Relaxed structures from a DFT study of cyclo[C(C(C)(CH3))CCC(C)CHCH] adsorbed on Ru(0001)

They can include metastable forms and reference structures, such as a clean host or a free molecule. Learned potentials proposed many of the starting structures, and made any amorphous part.

A slab (C10H5Ru100), relaxed in rev-vdW-DF2 with the first 50 atoms held:
115
Lattice="13.5531 0 0 -6.7765 11.7373 0 0 0 25" pbc="T T F"
Ru 0 1.565 6
Ru 2.711 1.565 6
Ru 5.421 1.565 6
Ru 8.132 1.565 6
Ru 10.842 1.565 6
Ru -1.355 3.912 6
Ru 1.355 3.912 6
Ru 4.066 3.912 6
Ru 6.777 3.912 6
Ru 9.487 3.912 6
Ru -2.711 6.26 6
Ru 0 6.26 6
Ru 2.711 6.26 6
Ru 5.421 6.26 6
Ru 8.132 6.26 6
Ru -4.066 8.607 6
Ru -1.355 8.607 6
Ru 1.355 8.607 6
Ru 4.066 8.607 6
Ru 6.776 8.607 6
Ru -5.421 10.955 6
Ru -2.711 10.955 6
Ru 0 10.955 6
Ru 2.711 10.955 6
Ru 5.421 10.955 6
Ru 1.355 0.782 8.138
Ru 4.066 0.782 8.138
Ru 6.777 0.782 8.138
Ru 9.487 0.782 8.138
Ru 12.198 0.782 8.138
Ru 0 3.13 8.138
Ru 2.711 3.13 8.138
Ru 5.421 3.13 8.138
Ru 8.132 3.13 8.138
Ru 10.843 3.13 8.138
Ru -1.355 5.477 8.138
Ru 1.355 5.477 8.138
Ru 4.066 5.477 8.138
Ru 6.777 5.477 8.138
Ru 9.487 5.477 8.138
Ru -2.711 7.825 8.138
Ru 0 7.825 8.138
Ru 2.711 7.825 8.138
Ru 5.421 7.825 8.138
Ru 8.132 7.825 8.138
Ru -4.066 10.172 8.138
Ru -1.355 10.172 8.138
Ru 1.355 10.172 8.138
Ru 4.066 10.172 8.138
Ru 6.777 10.172 8.138
Ru -1.35 3.91 10.247
Ru -0.01 1.558 10.275
Ru 2.708 1.567 10.271
Ru 5.421 1.562 10.289
Ru 8.117 1.565 10.254
Ru 10.854 1.559 10.304
Ru 1.354 3.915 10.28
Ru 4.051 3.919 10.274
Ru 6.755 3.912 10.268
Ru 9.503 3.909 10.291
Ru -2.708 6.26 10.271
Ru -0.004 6.259 10.28
Ru 2.704 6.255 10.273
Ru 5.413 6.263 10.27
Ru 8.13 6.255 10.263
Ru -4.062 8.603 10.269
Ru -1.356 8.609 10.279
Ru 1.351 8.603 10.273
Ru 4.062 8.615 10.287
Ru 6.777 8.604 10.272
Ru -5.415 10.961 10.258
Ru -2.703 10.953 10.268
Ru -0.003 10.956 10.273
Ru 2.713 10.954 10.293
Ru 5.433 10.955 10.253
Ru 1.375 0.805 12.338
Ru 4.051 0.775 12.341
Ru 0.009 3.131 12.341
Ru 2.69 3.115 12.339
Ru 5.359 3.158 12.338
Ru -1.372 5.459 12.339
Ru 1.341 5.474 12.34
Ru 4.06 5.488 12.339
Ru 6.769 5.494 12.338
Ru 9.484 5.489 12.342
Ru -2.706 7.824 12.341
Ru -0.008 7.822 12.34
Ru 2.704 7.829 12.343
Ru 5.412 7.792 12.337
Ru 8.138 7.815 12.336
Ru 1.357 10.118 12.34
Ru -4.062 10.167 12.336
Ru -1.343 10.19 12.349
Ru 6.672 0.745 12.43
Ru 9.452 0.787 12.404
Ru 10.81 3.162 12.432
Ru 8.082 3.287 12.36
Ru 4.021 10.108 12.402
Ru 6.91 10.084 12.383
Ru 12.25 0.771 12.553
C 7.92 1.747 13.602
C 5.596 10.753 13.645
C 10.248 1.996 14.05
C 11.275 1.073 14.308
C 8.947 1.601 14.588
C 5.06 10.617 14.951
H 5.642 8.568 15.224
C 11.132 0.06 15.303
C 8.897 0.811 15.79
C 5.185 9.39 15.793
C 10.006 0.108 16.189
H 4.207 9.055 16.17
H 7.942 0.704 16.308
H 5.824 9.602 16.667
H 3.172 11.175 17.049

A slab (C10H5Ru100), relaxed in rev-vdW-DF2 with the first 50 atoms held:
115
Lattice="13.5531 0 0 -6.7765 11.7373 0 0 0 25" pbc="T T F"
Ru 0 1.565 6
Ru 2.711 1.565 6
Ru 5.421 1.565 6
Ru 8.132 1.565 6
Ru 10.842 1.565 6
Ru -1.355 3.912 6
Ru 1.355 3.912 6
Ru 4.066 3.912 6
Ru 6.777 3.912 6
Ru 9.487 3.912 6
Ru -2.711 6.26 6
Ru 0 6.26 6
Ru 2.711 6.26 6
Ru 5.421 6.26 6
Ru 8.132 6.26 6
Ru -4.066 8.607 6
Ru -1.355 8.607 6
Ru 1.355 8.607 6
Ru 4.066 8.607 6
Ru 6.776 8.607 6
Ru -5.421 10.955 6
Ru -2.711 10.955 6
Ru 0 10.955 6
Ru 2.711 10.955 6
Ru 5.421 10.955 6
Ru 1.355 0.782 8.138
Ru 4.066 0.782 8.138
Ru 6.777 0.782 8.138
Ru 9.487 0.782 8.138
Ru 12.198 0.782 8.138
Ru 0 3.13 8.138
Ru 2.711 3.13 8.138
Ru 5.421 3.13 8.138
Ru 8.132 3.13 8.138
Ru 10.843 3.13 8.138
Ru -1.355 5.477 8.138
Ru 1.355 5.477 8.138
Ru 4.066 5.477 8.138
Ru 6.777 5.477 8.138
Ru 9.487 5.477 8.138
Ru -2.711 7.825 8.138
Ru 0 7.825 8.138
Ru 2.711 7.825 8.138
Ru 5.421 7.825 8.138
Ru 8.132 7.825 8.138
Ru -4.066 10.172 8.138
Ru -1.355 10.172 8.138
Ru 1.355 10.172 8.138
Ru 4.066 10.172 8.138
Ru 6.777 10.172 8.138
Ru 0.021 6.235 10.224
Ru -2.715 10.963 10.247
Ru -0.032 10.97 10.247
Ru 8.146 1.549 10.309
Ru 0.012 1.581 10.27
Ru 2.722 1.569 10.273
Ru 5.419 1.57 10.28
Ru 10.846 1.563 10.265
Ru -1.361 3.9 10.287
Ru 1.373 3.918 10.275
Ru 4.067 3.922 10.28
Ru 6.778 3.918 10.276
Ru 9.491 3.905 10.271
Ru -2.709 6.255 10.266
Ru 2.706 6.269 10.271
Ru 5.42 6.259 10.277
Ru 8.133 6.261 10.271
Ru -4.067 8.614 10.275
Ru -1.358 8.604 10.274
Ru 1.358 8.595 10.277
Ru 4.06 8.592 10.275
Ru 6.778 8.607 10.268
Ru -5.415 10.953 10.271
Ru 2.726 10.967 10.277
Ru 5.439 10.972 10.267
Ru 1.374 0.784 12.34
Ru 4.082 0.774 12.34
Ru 6.738 0.831 12.349
Ru 2.723 3.128 12.339
Ru 5.424 3.148 12.341
Ru 8.082 3.146 12.338
Ru 0.063 3.176 12.338
Ru -1.351 5.473 12.329
Ru 1.357 5.507 12.336
Ru 4.064 5.51 12.345
Ru 6.788 5.48 12.341
Ru 9.499 5.466 12.341
Ru -2.758 7.802 12.335
Ru 5.441 7.821 12.344
Ru 8.129 7.818 12.339
Ru -4.048 10.172 12.335
Ru 6.794 10.178 12.338
Ru 12.34 0.745 12.396
Ru 10.868 3.221 12.409
Ru -0.063 7.778 12.38
Ru -1.377 10.132 12.444
Ru 4.192 10.147 12.375
Ru 1.297 10.198 12.367
Ru 9.425 0.776 12.524
Ru 2.724 7.897 12.493
C 11.028 1.589 13.591
C -0.081 9.183 13.74
C 2.333 9.381 14.029
C 3.17 10.56 14.052
C 0.981 9.634 14.569
C 10.202 1.289 14.709
C 2.851 11.717 14.874
H 10.386 3.316 15.395
H 8.764 2.631 15.647
C 0.836 10.586 15.649
C 9.841 2.403 15.664
C 1.764 11.559 15.826
H -0.063 10.534 16.267
H 8.41 0.561 16.616
H 10.113 2.118 16.694

A slab (C10H5Ru100), relaxed in rev-vdW-DF2 with the first 50 atoms held:
115
Lattice="13.5531 0 0 -6.7765 11.7373 0 0 0 25" pbc="T T F"
Ru 0 1.565 6
Ru 2.711 1.565 6
Ru 5.421 1.565 6
Ru 8.132 1.565 6
Ru 10.842 1.565 6
Ru -1.355 3.912 6
Ru 1.355 3.912 6
Ru 4.066 3.912 6
Ru 6.777 3.912 6
Ru 9.487 3.912 6
Ru -2.711 6.26 6
Ru 0 6.26 6
Ru 2.711 6.26 6
Ru 5.421 6.26 6
Ru 8.132 6.26 6
Ru -4.066 8.607 6
Ru -1.355 8.607 6
Ru 1.355 8.607 6
Ru 4.066 8.607 6
Ru 6.776 8.607 6
Ru -5.421 10.955 6
Ru -2.711 10.955 6
Ru 0 10.955 6
Ru 2.711 10.955 6
Ru 5.421 10.955 6
Ru 1.355 0.782 8.138
Ru 4.066 0.782 8.138
Ru 6.777 0.782 8.138
Ru 9.487 0.782 8.138
Ru 12.198 0.782 8.138
Ru 0 3.13 8.138
Ru 2.711 3.13 8.138
Ru 5.421 3.13 8.138
Ru 8.132 3.13 8.138
Ru 10.843 3.13 8.138
Ru -1.355 5.477 8.138
Ru 1.355 5.477 8.138
Ru 4.066 5.477 8.138
Ru 6.777 5.477 8.138
Ru 9.487 5.477 8.138
Ru -2.711 7.825 8.138
Ru 0 7.825 8.138
Ru 2.711 7.825 8.138
Ru 5.421 7.825 8.138
Ru 8.132 7.825 8.138
Ru -4.066 10.172 8.138
Ru -1.355 10.172 8.138
Ru 1.355 10.172 8.138
Ru 4.066 10.172 8.138
Ru 6.777 10.172 8.138
Ru -0.006 1.546 10.229
Ru 10.839 1.541 10.229
Ru 2.701 6.269 10.238
Ru 8.106 6.278 10.243
Ru 2.709 1.561 10.272
Ru 5.427 1.566 10.273
Ru 8.133 1.575 10.261
Ru -1.35 3.905 10.284
Ru 1.359 3.915 10.283
Ru 4.07 3.922 10.267
Ru 6.798 3.9 10.302
Ru 9.496 3.903 10.28
Ru -2.7 6.282 10.274
Ru -0.005 6.254 10.293
Ru 5.413 6.272 10.268
Ru -4.071 8.611 10.285
Ru -1.357 8.612 10.276
Ru 1.351 8.609 10.277
Ru 4.053 8.62 10.276
Ru 6.774 8.607 10.288
Ru -5.418 10.953 10.273
Ru -2.712 10.958 10.275
Ru 0.003 10.97 10.278
Ru 2.706 10.951 10.278
Ru 5.419 10.955 10.272
Ru 1.351 0.801 12.33
Ru 4.067 0.784 12.341
Ru 6.796 0.823 12.344
Ru 9.496 0.79 12.333
Ru 12.19 0.813 12.32
Ru 2.768 3.107 12.337
Ru 5.423 3.132 12.348
Ru 4.033 5.484 12.334
Ru 9.477 5.557 12.333
Ru 2.692 7.814 12.333
Ru -2.67 7.898 12.343
Ru -0.012 7.874 12.345
Ru 5.36 7.864 12.337
Ru -1.342 10.193 12.338
Ru 1.353 10.185 12.338
Ru 4.067 10.195 12.34
Ru 6.773 10.185 12.344
Ru 0.075 3.084 12.408
Ru 10.912 3.079 12.391
Ru 6.625 5.433 12.375
Ru 1.363 5.461 12.423
Ru 8.093 7.931 12.427
Ru -4.073 10.168 12.351
Ru 8.182 3.156 12.489
Ru -1.38 5.556 12.568
C 7.894 6.301 13.596
C 0.063 4.535 13.722
C 9.223 4.296 14.004
C 10.661 4.144 14.076
C 8.765 5.611 14.494
C -0.641 5.151 14.78
C -2.074 5.011 14.905
H 1.186 6.036 15.482
C 9.486 6.239 15.576
C 0.118 6.044 15.734
H -0.237 7.085 15.691
C -2.773 5.904 15.814
H 8.985 7.024 16.148
H -2.22 6.4 16.61
H -0.007 5.683 16.768

A slab (C10H5Ru100), relaxed in rev-vdW-DF2 with the first 50 atoms held:
115
Lattice="13.5531 0 0 -6.7765 11.7373 0 0 0 25" pbc="T T F"
Ru 0 1.565 6
Ru 2.711 1.565 6
Ru 5.421 1.565 6
Ru 8.132 1.565 6
Ru 10.842 1.565 6
Ru -1.355 3.912 6
Ru 1.355 3.912 6
Ru 4.066 3.912 6
Ru 6.777 3.912 6
Ru 9.487 3.912 6
Ru -2.711 6.26 6
Ru 0 6.26 6
Ru 2.711 6.26 6
Ru 5.421 6.26 6
Ru 8.132 6.26 6
Ru -4.066 8.607 6
Ru -1.355 8.607 6
Ru 1.355 8.607 6
Ru 4.066 8.607 6
Ru 6.776 8.607 6
Ru -5.421 10.955 6
Ru -2.711 10.955 6
Ru 0 10.955 6
Ru 2.711 10.955 6
Ru 5.421 10.955 6
Ru 1.355 0.782 8.138
Ru 4.066 0.782 8.138
Ru 6.777 0.782 8.138
Ru 9.487 0.782 8.138
Ru 12.198 0.782 8.138
Ru 0 3.13 8.138
Ru 2.711 3.13 8.138
Ru 5.421 3.13 8.138
Ru 8.132 3.13 8.138
Ru 10.843 3.13 8.138
Ru -1.355 5.477 8.138
Ru 1.355 5.477 8.138
Ru 4.066 5.477 8.138
Ru 6.777 5.477 8.138
Ru 9.487 5.477 8.138
Ru -2.711 7.825 8.138
Ru 0 7.825 8.138
Ru 2.711 7.825 8.138
Ru 5.421 7.825 8.138
Ru 8.132 7.825 8.138
Ru -4.066 10.172 8.138
Ru -1.355 10.172 8.138
Ru 1.355 10.172 8.138
Ru 4.066 10.172 8.138
Ru 6.777 10.172 8.138
Ru -1.308 3.931 10.235
Ru 9.474 3.911 10.23
Ru 4.064 8.604 10.242
Ru 10.838 1.524 10.258
Ru 0.016 1.565 10.261
Ru 2.715 1.559 10.281
Ru 5.419 1.564 10.28
Ru 8.12 1.564 10.255
Ru 1.365 3.916 10.272
Ru 4.07 3.914 10.279
Ru 6.777 3.917 10.282
Ru -2.714 6.274 10.262
Ru -0.006 6.27 10.287
Ru 2.709 6.261 10.277
Ru 5.41 6.263 10.272
Ru 8.12 6.281 10.256
Ru -4.049 8.602 10.294
Ru -1.371 8.595 10.292
Ru 1.363 8.611 10.283
Ru 6.763 8.613 10.275
Ru -5.418 10.956 10.279
Ru -2.712 10.951 10.275
Ru 0.002 10.96 10.283
Ru 2.708 10.958 10.271
Ru 5.409 10.952 10.288
Ru 10.911 3.115 12.223
Ru 1.371 0.771 12.34
Ru 4.08 0.777 12.344
Ru 6.774 0.769 12.345
Ru 0.049 3.144 12.325
Ru 2.724 3.126 12.341
Ru 5.425 3.134 12.338
Ru 9.359 5.442 12.346
Ru 1.364 5.477 12.346
Ru 4.058 5.48 12.341
Ru 6.726 5.519 12.342
Ru 2.712 7.845 12.337
Ru 8.082 7.843 12.334
Ru 0.045 7.857 12.347
Ru 5.421 7.85 12.339
Ru -1.359 10.15 12.346
Ru 6.816 10.152 12.345
Ru 12.253 0.772 12.415
Ru 8.113 3.147 12.389
Ru -1.278 5.425 12.41
Ru -4.062 10.156 12.35
Ru 1.319 10.174 12.353
Ru 4.046 10.208 12.449
Ru -2.721 7.798 12.498
Ru 9.485 0.895 12.571
C -2.778 6.089 13.649
C 9.765 3.871 13.829
C 4.044 11.692 13.78
C 9.995 2.46 14.025
C 10.677 4.868 14.46
C 11.497 0.686 14.79
C 11.022 2.055 14.96
H 5.989 10.796 15.389
C -2.074 4.405 15.538
C 12.474 0.057 15.742
C 11.617 3.039 15.791
H -0.168 0.665 15.854
H -1.458 5.124 16.083
H -1.21 2.725 16.544
H 5.237 11.689 16.74
